Relaxed point defects in CdBeSe2 (Pna21)

Each is one defect in a periodic cell, named by the atoms that it adds and removes. Nearby atoms may have rearranged, and its site needn't be the most stable one. Unless it was free, the lattice is the bulk crystal's, which may come from another functional.

Ti in place of one Cd atom (Be16Cd15Se32Ti, charge -4, atomic moments summing to 1.6 μB), relaxed in HSE06:
64
Lattice="-6.7872 -8.0318 6.525 6.7872 -8.0318 6.525 -6.7872 8.0318 6.525" pbc="T T T"
Cd -0.541 -0.986 3.151
Se -2.588 2.76 3.807
Se 0.325 -3.258 4.26
Se -2.984 -0.78 4.25
Cd -3.788 -5.134 6.155
Ti -5.758 -7.081 6.35
Cd -2.761 3.043 6.409
Be -6.243 5.029 6.415
Cd 0.535 -6.929 6.454
Be 0.432 -3.087 6.543
Be -2.876 -0.953 6.525
Cd -6.125 0.917 6.451
Cd 4.117 -4.985 6.613
Be -6.275 -3.001 6.559
Se -0.74 -1.239 7.143
Se -4.145 -2.606 7.185
Se -7.03 3.209 7.441
Se 3.024 -7.262 7.488
Se -7.002 -4.911 7.528
Se -0.579 -4.805 7.491
Se -3.696 0.849 7.533
Se -3.737 -7.455 7.954
Cd -0.612 -8.998 9.72
Be 2.961 -7.03 9.731
Be -0.422 -4.999 9.719
Be -7.164 2.948 9.678
Cd 2.824 -11.077 9.79
Cd -4.03 -11.009 9.843
Be -7.194 -5.083 9.784
Cd -3.9 -3.054 9.758
Cd -0.485 -0.986 9.826
Be -3.908 1.021 9.797
Cd -7.871 -1.28 9.856
Be -3.835 -7.047 10.02
Se -9.309 2.836 10.198
Se 0.8 -6.812 10.331
Se -6.085 1.099 10.324
Se -2.704 2.839 10.441
Se -6.021 -6.865 10.524
Se -2.565 -5.237 10.519
Se 0.55 -3.257 10.71
Se 0.377 -11.218 10.792
Se -6.263 -3.355 10.82
Se -2.985 -0.771 10.79
Se -2.977 -8.847 10.954
Se -10.797 -0.46 11.422
Be -6.244 -3.01 12.998
Be -2.833 -1.003 13.024
Be -2.877 -9.131 13.145
Cd -6.157 -7.051 13.161
Cd -2.754 -5.061 13.171
Be -9.756 -1.018 13.266
Se -0.696 -9.257 13.613
Se -7.507 -1.216 13.58
Se -0.647 -1.174 13.558
Se -4.179 -10.889 13.683
Se -10.902 -2.888 13.734
Se -4.091 -2.783 13.661
Se -7.15 -4.742 14.043
Se -3.741 -7.321 14.19
Cd -3.485 -10.687 16.344
Be -7.377 -4.905 16.266
Be -3.987 -6.872 16.48
Se -6.231 -6.633 16.838

Ti in place of one Cd atom (Be16Cd15Se32Ti, charge -3, atomic moments summing to 2.1 μB), relaxed in HSE06:
64
Lattice="-6.7872 -8.0318 6.525 6.7872 -8.0318 6.525 -6.7872 8.0318 6.525" pbc="T T T"
Cd -0.564 -0.984 3.14
Se -2.588 2.756 3.812
Se 0.289 -3.255 4.269
Se -2.993 -0.787 4.25
Ti -5.718 -7.008 6.344
Cd 0.569 -6.98 6.448
Cd -3.218 -5.153 6.43
Cd -2.786 3.03 6.417
Be -6.266 5.043 6.442
Be 0.435 -3.056 6.529
Be -6.295 -3.006 6.527
Be -2.879 -0.989 6.516
Cd -6.156 0.953 6.463
Cd 4.12 -4.992 6.585
Se -4.137 -2.711 7.13
Se -0.743 -1.235 7.165
Se 3.031 -7.257 7.495
Se -6.994 -4.901 7.512
Se -0.545 -4.818 7.489
Se -3.723 0.81 7.527
Se -7.085 3.226 7.494
Se -3.656 -7.374 7.909
Cd -0.616 -8.988 9.719
Be 2.956 -7.026 9.739
Cd -3.927 -3.029 9.748
Be -7.225 2.94 9.733
Cd 2.792 -11.065 9.788
Be -7.194 -5.083 9.781
Be -0.436 -5.002 9.754
Cd -7.879 -1.282 9.826
Be -3.932 1.012 9.786
Cd -4.057 -11.031 9.858
Cd -0.485 -0.993 9.857
Be -3.83 -7.014 10.009
Se 0.79 -6.809 10.337
Se -6.119 1.087 10.326
Se -9.396 2.816 10.321
Se -2.721 2.826 10.421
Se -6.015 -6.869 10.495
Se -2.577 -5.212 10.508
Se 0.547 -3.264 10.727
Se 0.345 -11.224 10.774
Se -6.278 -3.345 10.81
Se -2.992 -0.77 10.783
Se -2.995 -8.841 10.916
Se -10.809 -0.461 11.414
Be -6.251 -3.016 12.991
Be -2.829 -0.999 13.024
Be -2.881 -9.129 13.12
Cd -6.163 -7.054 13.137
Cd -2.779 -5.045 13.148
Be -9.75 -1.028 13.234
Se -0.632 -1.13 13.547
Se -0.695 -9.254 13.59
Se -7.514 -1.228 13.581
Se -4.179 -10.893 13.664
Se -10.919 -2.875 13.748
Se -4.094 -2.779 13.665
Se -7.165 -4.754 14.02
Se -3.741 -7.31 14.175
Be -7.395 -4.906 16.239
Cd -3.476 -10.706 16.327
Be -4.015 -6.907 16.439
Se -6.234 -6.619 16.831

Fe in place of one Cd atom (Be16Cd15FeSe32, atomic moments summing to 3.7 μB), relaxed in r2SCAN:
64
Lattice="-6.7872 -8.0318 6.525 6.7872 -8.0318 6.525 -6.7872 8.0318 6.525" pbc="T T T"
Cd -0.599 -0.972 3.225
Se -2.639 2.797 3.867
Se 0.346 -3.218 4.28
Se -3.02 -0.786 4.283
Fe -6.174 -7.057 6.545
Cd 0.607 -7.041 6.512
Cd -2.814 -5.022 6.529
Cd 4.054 -5.024 6.527
Be -6.282 -3.03 6.526
Be 0.487 -3.013 6.529
Be -2.89 -1.005 6.531
Cd -6.192 0.989 6.535
Cd -2.752 3.026 6.514
Be -6.285 5.048 6.519
Se -4.126 -2.787 7.145
Se -0.73 -1.22 7.168
Se -3.881 -7.245 7.522
Se -7.053 -4.907 7.513
Se -0.38 -4.809 7.545
Se -3.75 0.796 7.539
Se -7.165 3.256 7.542
Se 3.03 -7.239 7.55
Cd -4.006 -11.061 9.789
Cd 2.792 -11.059 9.781
Cd -0.612 -9.008 9.785
Be -3.905 -7.024 9.787
Be 2.91 -7.021 9.795
Be -7.26 -5.041 9.777
Be -0.492 -5.034 9.79
Cd -3.995 -3.027 9.782
Cd -7.391 -0.987 9.784
Cd -0.591 -0.956 9.805
Be -3.881 1.016 9.785
Be -7.283 3.011 9.786
Se -6.046 -6.81 10.435
Se 0.748 -6.809 10.419
Se -2.657 -5.246 10.398
Se -6.046 1.228 10.398
Se -9.441 2.792 10.413
Se -2.653 2.797 10.408
Se 0.362 -11.243 10.811
Se -3.04 -8.817 10.811
Se -6.425 -3.229 10.81
Se 0.352 -3.229 10.804
Se -9.818 -0.801 10.811
Se -3.036 -0.781 10.804
Cd -2.808 -5.016 13.043
Be -9.724 -1.008 13.049
Be -2.884 -0.984 13.045
Be -2.913 -9.051 13.065
Cd -6.176 -7.048 13.06
Be -6.299 -2.999 13.062
Se -0.677 -1.121 13.613
Se -4.123 -10.856 13.66
Se -0.746 -9.28 13.673
Se -10.914 -2.81 13.669
Se -4.117 -2.777 13.666
Se -7.552 -1.205 13.672
Se -3.762 -7.254 14.107
Se -7.121 -4.808 14.106
Cd -4.009 -11.068 16.3
Be -3.897 -7.028 16.361
Be -7.27 -5.031 16.359
Se -6.045 -6.8 17.082

Fe in place of one Cd atom (Be16Cd15FeSe32, charge +2, atomic moments summing to 3.7 μB), loosely relaxed in r2SCAN:
64
Lattice="-6.7872 -8.0318 6.525 6.7872 -8.0318 6.525 -6.7872 8.0318 6.525" pbc="T T T"
Cd -0.597 -0.973 3.267
Se -2.631 2.796 3.87
Se 0.347 -3.219 4.283
Se -3.029 -0.795 4.282
Fe -6.157 -7.032 6.537
Cd 0.595 -7.047 6.503
Cd -2.804 -4.982 6.52
Cd 3.989 -5.023 6.511
Be -6.283 -3.027 6.493
Be 0.464 -3.019 6.526
Be -2.914 -0.998 6.525
Cd -6.203 0.99 6.543
Cd -2.74 3.011 6.514
Be -6.262 5.041 6.506
Se -4.141 -2.788 7.161
Se -0.741 -1.215 7.173
Se -3.916 -7.252 7.491
Se -7.064 -4.953 7.491
Se -0.381 -4.82 7.548
Se -3.755 0.799 7.538
Se -7.166 3.277 7.539
Se 3.019 -7.235 7.557
Cd -4.002 -11.058 9.789
Cd 2.801 -11.062 9.767
Cd -0.608 -8.993 9.784
Be -3.905 -7.02 9.805
Be 2.924 -7.024 9.798
Be -7.245 -5.057 9.802
Be -0.478 -5.035 9.789
Cd -3.995 -3.028 9.797
Cd -7.37 -0.986 9.777
Cd -0.608 -0.988 9.799
Be -3.865 1.02 9.772
Be -7.258 3.018 9.776
Se 0.752 -6.81 10.431
Se -2.656 -5.247 10.39
Se -6.04 1.226 10.396
Se -9.431 2.798 10.421
Se -2.654 2.806 10.409
Se -6.042 -6.819 10.458
Se 0.366 -11.234 10.801
Se -3.046 -8.815 10.807
Se -6.433 -3.235 10.809
Se 0.355 -3.227 10.809
Se -9.807 -0.82 10.802
Se -3.042 -0.776 10.804
Cd -2.812 -5.018 13.037
Be -9.729 -1.045 13.017
Be -2.928 -0.958 13.029
Be -2.931 -9.05 13.058
Cd -6.181 -7.054 13.08
Be -6.309 -3.003 13.059
Se -0.641 -1.053 13.619
Se -4.137 -10.853 13.663
Se -0.754 -9.298 13.674
Se -10.902 -2.829 13.672
Se -4.108 -2.775 13.661
Se -7.563 -1.2 13.676
Se -3.76 -7.252 14.118
Se -7.106 -4.812 14.122
Cd -4.005 -11.08 16.295
Be -3.824 -7.038 16.358
Be -7.28 -4.992 16.359
Se -6.034 -6.813 17.141

Fe in place of one Cd atom (Be16Cd15FeSe32, charge +4, atomic moments summing to 3.7 μB), relaxed in r2SCAN:
64
Lattice="-6.7872 -8.0318 6.525 6.7872 -8.0318 6.525 -6.7872 8.0318 6.525" pbc="T T T"
Cd -0.592 -0.967 3.265
Se -2.629 2.794 3.88
Se 0.345 -3.214 4.285
Se -3.03 -0.799 4.283
Fe -6.163 -7.038 6.535
Cd 0.589 -7.049 6.511
Cd -2.806 -4.985 6.529
Cd 3.992 -5.013 6.527
Be -6.278 -3.031 6.481
Be 0.464 -3.013 6.519
Be -2.914 -0.997 6.514
Cd -2.75 3.015 6.519
Be -6.257 5.037 6.495
Cd -6.212 0.987 6.55
Se -4.144 -2.788 7.167
Se -0.748 -1.21 7.184
Se -3.925 -7.25 7.485
Se -7.061 -4.96 7.487
Se -3.76 0.798 7.539
Se -7.161 3.274 7.54
Se 3.017 -7.234 7.557
Se -0.377 -4.814 7.55
Cd -4 -11.063 9.795
Cd 2.802 -11.069 9.765
Cd -0.603 -8.992 9.783
Be -3.908 -7.023 9.784
Be 2.926 -7.031 9.784
Be -7.243 -5.06 9.784
Be -0.474 -5.027 9.776
Cd -3.997 -3.033 9.799
Cd -7.372 -0.984 9.78
Cd -0.606 -0.983 9.807
Be -3.864 1.013 9.762
Be -7.254 3.024 9.764
Se 0.752 -6.812 10.441
Se -2.657 -5.249 10.397
Se -6.041 1.224 10.407
Se -9.425 2.799 10.432
Se -2.653 2.801 10.424
Se -6.041 -6.819 10.474
Se 0.366 -11.236 10.8
Se -3.044 -8.812 10.803
Se -6.438 -3.238 10.806
Se 0.359 -3.226 10.808
Se -9.81 -0.819 10.804
Se -3.043 -0.779 10.807
Be -2.924 -9.038 13.042
Cd -2.808 -5.01 13.038
Be -6.31 -3.002 13.048
Be -9.723 -1.042 13.012
Be -2.922 -0.958 13.027
Cd -6.179 -7.053 13.09
Se -0.645 -1.059 13.626
Se -4.139 -10.843 13.67
Se -0.751 -9.301 13.68
Se -10.904 -2.827 13.683
Se -4.116 -2.779 13.665
Se -7.566 -1.204 13.683
Se -3.753 -7.247 14.114
Se -7.116 -4.813 14.118
Cd -3.999 -11.081 16.295
Be -3.823 -7.037 16.346
Be -7.286 -4.988 16.341
Se -6.031 -6.814 17.136

Fe in place of one Cd atom (Be16Cd15FeSe32, charge -2, atomic moments summing to 2.3 μB), loosely relaxed in r2SCAN:
64
Lattice="-6.7872 -8.0318 6.525 6.7872 -8.0318 6.525 -6.7872 8.0318 6.525" pbc="T T T"
Cd -0.617 -0.974 3.165
Se -2.624 2.795 3.857
Se 0.33 -3.217 4.266
Se -3.021 -0.768 4.291
Fe -6.131 -7.032 6.538
Cd 0.606 -7.035 6.525
Cd -2.886 -5.082 6.547
Be -6.296 -3.042 6.537
Be 0.467 -3.012 6.513
Be -2.903 -1.008 6.531
Cd -6.197 0.987 6.53
Cd -2.773 3.021 6.508
Be -6.304 5.079 6.521
Cd 4.108 -4.998 6.562
Se -4.136 -2.777 7.154
Se -0.749 -1.229 7.159
Se -3.885 -7.307 7.534
Se 3.022 -7.234 7.549
Se -7.011 -4.911 7.506
Se -0.395 -4.805 7.537
Se -7.151 3.258 7.546
Se -3.766 0.777 7.561
Be -7.246 -5.056 9.735
Cd -3.996 -11.073 9.804
Cd 2.795 -11.068 9.788
Cd -0.614 -9.009 9.789
Be -3.904 -7.042 9.758
Be 2.918 -7.013 9.788
Be -0.5 -5.021 9.779
Cd -3.977 -3.032 9.794
Cd -7.41 -0.993 9.804
Cd -0.552 -0.896 9.812
Be -3.87 1.007 9.802
Be -7.279 3.006 9.785
Se -6.04 -6.821 10.445
Se 0.75 -6.794 10.405
Se -2.656 -5.269 10.409
Se -6.042 1.22 10.406
Se -9.424 2.779 10.421
Se -2.637 2.783 10.417
Se 0.344 -11.256 10.812
Se -3.046 -8.809 10.826
Se -6.427 -3.247 10.792
Se 0.32 -3.215 10.799
Se -9.825 -0.766 10.829
Se -3.021 -0.783 10.806
Be -6.285 -2.998 13.041
Be -2.926 -9.061 13.067
Cd -6.192 -7.053 13.056
Cd -2.81 -5.005 13.056
Be -9.715 -1.004 13.071
Be -2.853 -0.974 13.052
Se -0.671 -1.1 13.586
Se -4.157 -10.847 13.652
Se -0.758 -9.279 13.692
Se -10.923 -2.806 13.682
Se -4.123 -2.762 13.658
Se -7.53 -1.219 13.67
Se -3.768 -7.262 14.092
Se -7.113 -4.794 14.095
Cd -4.011 -11.057 16.309
Be -3.919 -7.007 16.349
Be -7.243 -5.06 16.346
Se -6.015 -6.78 17.091

Fe in place of one Cd atom (Be16Cd15FeSe32, charge -1, atomic moments summing to 2.8 μB), loosely relaxed in r2SCAN:
64
Lattice="-6.7872 -8.0318 6.525 6.7872 -8.0318 6.525 -6.7872 8.0318 6.525" pbc="T T T"
Cd -0.603 -0.974 3.164
Se -2.641 2.803 3.87
Se 0.343 -3.214 4.281
Se -3.016 -0.784 4.282
Fe -6.162 -7.037 6.545
Cd 0.614 -7.039 6.52
Cd 4.105 -5.017 6.545
Be -6.296 -3.046 6.546
Be 0.481 -3.009 6.53
Be -2.895 -1.01 6.53
Cd -6.197 0.989 6.535
Cd -2.764 3.034 6.515
Be -6.31 5.076 6.528
Cd -2.851 -5.077 6.55
Se -4.126 -2.792 7.14
Se -0.74 -1.224 7.168
Se -3.889 -7.279 7.522
Se 3.031 -7.24 7.549
Se -7.043 -4.908 7.515
Se -0.384 -4.809 7.541
Se -3.755 0.793 7.544
Se -7.158 3.254 7.547
Be -7.257 -5.038 9.748
Cd -4.008 -11.065 9.787
Cd 2.789 -11.064 9.792
Cd -0.612 -9.02 9.785
Be -3.903 -7.032 9.755
Be 2.912 -7.02 9.792
Be -0.496 -5.025 9.786
Cd -3.99 -3.026 9.775
Cd -7.403 -0.993 9.794
Cd -0.556 -0.906 9.822
Be -3.874 1.012 9.795
Be -7.286 3.013 9.793
Se -6.046 -6.813 10.432
Se 0.744 -6.807 10.411
Se -2.659 -5.251 10.403
Se -6.045 1.225 10.4
Se -9.44 2.793 10.42
Se -2.651 2.798 10.409
Se 0.357 -11.256 10.816
Se -3.04 -8.816 10.815
Se -6.421 -3.236 10.808
Se 0.342 -3.222 10.804
Se -9.823 -0.789 10.816
Se -3.027 -0.789 10.805
Cd -6.182 -7.051 13.048
Cd -2.802 -5.012 13.046
Be -2.916 -9.053 13.066
Be -6.292 -3 13.058
Be -9.722 -0.993 13.068
Be -2.855 -0.993 13.059
Se -0.676 -1.104 13.594
Se -4.131 -10.855 13.662
Se -0.748 -9.274 13.682
Se -10.921 -2.81 13.669
Se -4.12 -2.783 13.673
Se -7.537 -1.21 13.672
Se -3.762 -7.252 14.093
Se -7.128 -4.804 14.092
Cd -4.015 -11.057 16.306
Be -3.923 -7.015 16.352
Be -7.252 -5.059 16.35
Se -6.028 -6.785 17.082

Fe in place of one Cd atom (Be16Cd15FeSe32, charge +1, atomic moments summing to 4.4 μB), relaxed in r2SCAN:
64
Lattice="-6.7872 -8.0318 6.525 6.7872 -8.0318 6.525 -6.7872 8.0318 6.525" pbc="T T T"
Cd -0.601 -0.978 3.271
Se -2.636 2.793 3.865
Se 0.351 -3.224 4.282
Se -3.028 -0.79 4.282
Fe -6.157 -7.033 6.534
Cd 0.601 -7.044 6.5
Cd -2.8 -4.979 6.516
Cd 3.992 -5.027 6.509
Be -6.27 -3.021 6.497
Be 0.48 -3.017 6.529
Be -2.898 -1.001 6.529
Cd -6.196 0.993 6.54
Cd -2.736 3.011 6.514
Be -6.251 5.046 6.51
Se -4.137 -2.786 7.158
Se -0.734 -1.22 7.169
Se -3.92 -7.251 7.49
Se -7.058 -4.954 7.489
Se -0.383 -4.818 7.547
Se -3.754 0.795 7.538
Se -7.17 3.281 7.541
Se 3.021 -7.239 7.557
Cd -4.006 -11.057 9.789
Cd 2.798 -11.061 9.769
Cd -0.612 -8.996 9.785
Be -3.919 -7.02 9.809
Be 2.905 -7.021 9.803
Be -7.262 -5.058 9.803
Be -0.495 -5.039 9.792
Cd -3.998 -3.027 9.797
Cd -7.374 -0.988 9.778
Cd -0.615 -0.992 9.797
Be -3.884 1.022 9.777
Be -7.278 3.013 9.782
Se -6.048 -6.815 10.445
Se 0.747 -6.806 10.425
Se -2.661 -5.252 10.386
Se -6.045 1.23 10.391
Se -9.439 2.793 10.416
Se -2.655 2.8 10.406
Se 0.369 -11.241 10.803
Se -3.042 -8.813 10.808
Se -6.43 -3.239 10.81
Se 0.356 -3.23 10.809
Se -9.806 -0.815 10.802
Se -3.038 -0.772 10.803
Cd -2.809 -5.019 13.037
Be -9.716 -1.04 13.023
Be -2.901 -0.957 13.033
Be -2.917 -9.053 13.065
Cd -6.176 -7.052 13.074
Be -6.293 -2.996 13.064
Se -0.636 -1.058 13.617
Se -4.131 -10.853 13.661
Se -0.75 -9.299 13.67
Se -10.899 -2.821 13.669
Se -4.101 -2.765 13.659
Se -7.559 -1.201 13.672
Se -3.763 -7.254 14.12
Se -7.106 -4.809 14.12
Cd -4.008 -11.078 16.297
Be -3.849 -7.036 16.365
Be -7.292 -4.999 16.363
Se -6.04 -6.808 17.143

Fe in place of one Cd atom (Be16Cd15FeSe32, charge +3, atomic moments summing to 3 μB), loosely relaxed in r2SCAN:
64
Lattice="-6.7872 -8.0318 6.525 6.7872 -8.0318 6.525 -6.7872 8.0318 6.525" pbc="T T T"
Cd -0.596 -0.97 3.266
Se -2.629 2.789 3.874
Se 0.349 -3.223 4.282
Se -3.026 -0.791 4.283
Fe -6.156 -7.034 6.536
Cd 0.596 -7.047 6.504
Cd -2.804 -4.984 6.525
Cd 3.998 -5.021 6.518
Be -6.268 -3.023 6.487
Be 0.481 -3.017 6.519
Be -2.894 -0.998 6.519
Cd -6.203 0.99 6.55
Cd -2.737 3.014 6.517
Be -6.243 5.037 6.498
Se -4.139 -2.787 7.165
Se -0.737 -1.223 7.183
Se -3.92 -7.251 7.489
Se -7.059 -4.96 7.489
Se -0.381 -4.816 7.547
Se -3.753 0.796 7.537
Se -7.166 3.279 7.537
Se 3.017 -7.235 7.556
Cd -4.004 -11.059 9.794
Cd 2.803 -11.065 9.769
Cd -0.609 -8.992 9.785
Be -3.92 -7.021 9.796
Be 2.905 -7.026 9.79
Be -7.254 -5.061 9.792
Be -0.495 -5.037 9.779
Cd -3.998 -3.032 9.799
Cd -7.371 -0.985 9.779
Cd -0.606 -0.985 9.81
Be -3.882 1.019 9.763
Be -7.27 3.017 9.767
Se 0.75 -6.806 10.438
Se -2.658 -5.253 10.397
Se -6.041 1.23 10.403
Se -9.43 2.793 10.427
Se -2.653 2.8 10.416
Se -6.042 -6.814 10.466
Se 0.372 -11.235 10.802
Se -3.039 -8.811 10.808
Se -6.431 -3.238 10.811
Se 0.359 -3.234 10.809
Se -9.803 -0.82 10.804
Se -3.041 -0.774 10.804
Cd -2.808 -5.012 13.04
Be -9.716 -1.042 13.015
Be -2.91 -0.95 13.023
Be -2.912 -9.047 13.052
Cd -6.175 -7.057 13.088
Be -6.295 -3.001 13.053
Se -0.634 -1.052 13.625
Se -4.131 -10.85 13.668
Se -0.748 -9.3 13.676
Se -10.898 -2.827 13.68
Se -4.104 -2.765 13.664
Se -7.561 -1.203 13.678
Se -3.757 -7.252 14.119
Se -7.107 -4.811 14.121
Cd -4.003 -11.083 16.298
Be -7.296 -4.985 16.347
Be -3.834 -7.04 16.351
Se -6.033 -6.809 17.146

Fe in place of one Cd atom (Be16Cd15FeSe32, charge +1, atomic moments summing to 4.5 μB), relaxed in HSE06:
64
Lattice="-6.7872 -8.0318 6.525 6.7872 -8.0318 6.525 -6.7872 8.0318 6.525" pbc="T T T"
Cd -0.606 -0.976 3.274
Se -2.629 2.794 3.861
Se 0.345 -3.228 4.286
Se -3.036 -0.788 4.286
Fe -6.158 -7.037 6.537
Cd 0.605 -7.045 6.499
Cd -2.794 -4.975 6.512
Cd 4 -5.026 6.508
Be -6.276 -3.015 6.496
Be 0.477 -3.013 6.532
Be -2.906 -1.006 6.531
Cd -6.19 0.993 6.539
Cd -2.733 3.013 6.515
Be -6.254 5.045 6.51
Se -4.146 -2.79 7.151
Se -0.742 -1.218 7.164
Se -3.915 -7.25 7.495
Se -7.051 -4.948 7.492
Se -3.748 0.792 7.543
Se -7.158 3.279 7.542
Se 3.027 -7.24 7.558
Se -0.376 -4.815 7.551
Cd -4.012 -11.054 9.788
Cd 2.791 -11.062 9.767
Cd -0.617 -8.996 9.787
Be -3.914 -7.013 9.814
Be 2.91 -7.018 9.803
Be -7.257 -5.066 9.807
Be -0.491 -5.044 9.795
Cd -4.007 -3.028 9.796
Cd -7.379 -0.991 9.779
Cd -0.622 -0.995 9.803
Be -3.878 1.026 9.779
Be -7.272 3.009 9.782
Se -6.042 -6.82 10.442
Se 0.752 -6.809 10.418
Se -2.657 -5.245 10.386
Se -6.038 1.226 10.385
Se -9.431 2.796 10.408
Se -2.649 2.806 10.4
Se 0.362 -11.247 10.804
Se -3.05 -8.808 10.81
Se -6.436 -3.247 10.813
Se 0.351 -3.236 10.813
Se -9.814 -0.809 10.805
Se -3.048 -0.769 10.809
Cd -2.8 -5.015 13.039
Be -9.72 -1.043 13.023
Be -2.907 -0.961 13.036
Be -2.917 -9.057 13.065
Cd -6.168 -7.053 13.08
Be -6.299 -2.992 13.064
Se -0.643 -1.062 13.616
Se -4.136 -10.854 13.658
Se -0.752 -9.293 13.666
Se -10.906 -2.82 13.663
Se -4.11 -2.768 13.653
Se -7.565 -1.2 13.668
Se -3.749 -7.256 14.12
Se -7.103 -4.804 14.122
Cd -4.011 -11.077 16.297
Be -3.843 -7.03 16.364
Be -7.287 -5.005 16.363
Se -6.033 -6.813 17.135

Fe in place of one Cd atom (Be16Cd15FeSe32, atomic moments summing to 3.7 μB), relaxed in HSE06:
64
Lattice="-6.7872 -8.0318 6.525 6.7872 -8.0318 6.525 -6.7872 8.0318 6.525" pbc="T T T"
Cd -0.606 -0.973 3.227
Se -2.633 2.799 3.867
Se 0.342 -3.224 4.284
Se -3.029 -0.782 4.286
Fe -6.17 -7.056 6.546
Cd 0.613 -7.043 6.514
Cd -2.807 -5.02 6.529
Cd 4.056 -5.018 6.529
Be -6.291 -3.023 6.528
Be 0.483 -3.007 6.53
Be -2.899 -1.011 6.531
Cd -6.182 0.988 6.532
Cd -2.754 3.029 6.516
Be -6.294 5.049 6.523
Se -4.136 -2.791 7.14
Se -0.74 -1.218 7.16
Se -3.86 -7.248 7.527
Se -7.057 -4.889 7.518
Se -0.368 -4.805 7.548
Se -3.743 0.79 7.547
Se -7.15 3.253 7.547
Se 3.041 -7.244 7.552
Cd -4.01 -11.062 9.788
Cd 2.784 -11.06 9.782
Cd -0.616 -9.011 9.786
Be -3.894 -7.019 9.785
Be 2.915 -7.016 9.795
Be -7.257 -5.043 9.775
Be -0.487 -5.035 9.791
Cd -4.003 -3.028 9.783
Cd -7.399 -0.988 9.786
Cd -0.599 -0.958 9.807
Be -3.875 1.021 9.789
Be -7.278 3.006 9.788
Se -6.038 -6.813 10.419
Se 0.752 -6.811 10.41
Se -2.65 -5.241 10.398
Se -6.039 1.224 10.396
Se -9.435 2.795 10.409
Se -2.643 2.801 10.406
Se 0.356 -11.257 10.816
Se -3.047 -8.812 10.815
Se -6.433 -3.237 10.814
Se 0.347 -3.232 10.81
Se -9.829 -0.791 10.817
Se -3.043 -0.777 10.812
Cd -2.796 -5.012 13.046
Be -2.914 -9.054 13.064
Cd -6.171 -7.049 13.058
Be -6.302 -2.996 13.061
Be -9.723 -1.01 13.054
Be -2.889 -0.995 13.05
Se -0.691 -1.133 13.618
Se -4.131 -10.852 13.658
Se -0.749 -9.271 13.668
Se -10.924 -2.807 13.665
Se -4.128 -2.783 13.662
Se -7.554 -1.208 13.667
Se -3.752 -7.256 14.104
Se -7.12 -4.802 14.102
Cd -4.012 -11.067 16.303
Be -3.894 -7.02 16.354
Be -7.264 -5.04 16.351
Se -6.038 -6.806 17.063

Fe in place of one Cd atom (Be16Cd15FeSe32, charge -1, atomic moments summing to 2.8 μB), relaxed in HSE06:
64
Lattice="-6.7872 -8.0318 6.525 6.7872 -8.0318 6.525 -6.7872 8.0318 6.525" pbc="T T T"
Cd -0.607 -0.97 3.168
Se -2.635 2.805 3.868
Se 0.338 -3.216 4.285
Se -3.022 -0.78 4.287
Fe -6.163 -7.042 6.539
Cd 0.621 -7.038 6.524
Cd -2.844 -5.077 6.548
Cd 4.108 -5.021 6.543
Be 0.478 -3.003 6.532
Be -2.898 -1.018 6.532
Cd -6.184 0.989 6.531
Cd -2.768 3.036 6.516
Be -6.324 5.073 6.533
Be -6.306 -3.038 6.554
Se -4.133 -2.799 7.133
Se -0.744 -1.218 7.167
Se -3.868 -7.276 7.534
Se -7.047 -4.886 7.524
Se -0.378 -4.801 7.544
Se 3.046 -7.248 7.552
Se -3.743 0.787 7.55
Se -7.146 3.246 7.552
Be -7.253 -5.034 9.748
Cd -4.013 -11.069 9.786
Cd 2.782 -11.063 9.794
Cd -0.618 -9.021 9.785
Be -3.889 -7.028 9.757
Be 2.918 -7.015 9.792
Be -0.489 -5.026 9.787
Cd -3.997 -3.025 9.774
Cd -7.412 -0.99 9.793
Cd -0.568 -0.911 9.83
Be -3.868 1.017 9.799
Be -7.28 3.009 9.797
Se -6.038 -6.814 10.413
Se 0.75 -6.81 10.405
Se -2.65 -5.243 10.399
Se -6.038 1.222 10.399
Se -9.434 2.795 10.414
Se -2.638 2.799 10.408
Se 0.35 -11.261 10.823
Se -3.047 -8.818 10.817
Se -6.427 -3.235 10.813
Se 0.339 -3.224 10.809
Se -9.837 -0.78 10.823
Se -3.035 -0.783 10.814
Cd -6.175 -7.051 13.045
Cd -2.791 -5.009 13.047
Be -2.918 -9.056 13.064
Be -6.299 -2.999 13.059
Be -9.726 -0.992 13.076
Be -2.861 -1.011 13.064
Se -0.696 -1.126 13.601
Se -4.135 -10.856 13.657
Se -0.751 -9.261 13.673
Se -10.935 -2.806 13.665
Se -4.134 -2.792 13.67
Se -7.542 -1.212 13.665
Se -3.752 -7.256 14.091
Se -7.13 -4.8 14.089
Cd -4.018 -11.057 16.306
Be -3.921 -7.008 16.345
Be -7.242 -5.063 16.344
Se -6.025 -6.791 17.05
